Relaxed crystal structures

Y6FeSb2 (P-62m), relaxed in PBE:
{"group": "P-62m", "cell": {"a": 8.235, "c": 4.168}, "sites": [["Y", "3f", 0.4001, 0, 0], ["Y", "3g", 0.7643, 0, 0.5], ["Fe", "1a", 0, 0, 0], ["Sb", "2d", "1/3", "2/3", 0.5]]}

Y3Mg3FeSb2 (P-62m), relaxed in PBE:
{"group": "P-62m", "cell": {"a": 7.639, "c": 4.246}, "sites": [["Y", "3f", 0.3911, 0, 0], ["Mg", "3g", 0.7695, 0, 0.5], ["Fe", "1a", 0, 0, 0], ["Sb", "2d", "1/3", "2/3", 0.5]]}

Li3Y3FeSb2 (P-62m), relaxed in PBE:
{"group": "P-62m", "cell": {"a": 7.272, "c": 4.366}, "sites": [["Y", "3f", 0.3863, 0, 0], ["Li", "3g", 0.7606, 0, 0.5], ["Fe", "1a", 0, 0, 0], ["Sb", "2d", "1/3", "2/3", 0.5]]}

Y3FeCd3Sb2 (P-62m), relaxed in PBE:
{"group": "P-62m", "cell": {"a": 7.755, "c": 4.167}, "sites": [["Y", "3f", 0.3897, 0, 0], ["Cd", "3g", 0.7699, 0, 0.5], ["Fe", "1a", 0, 0, 0], ["Sb", "2d", "1/3", "2/3", 0.5]]}
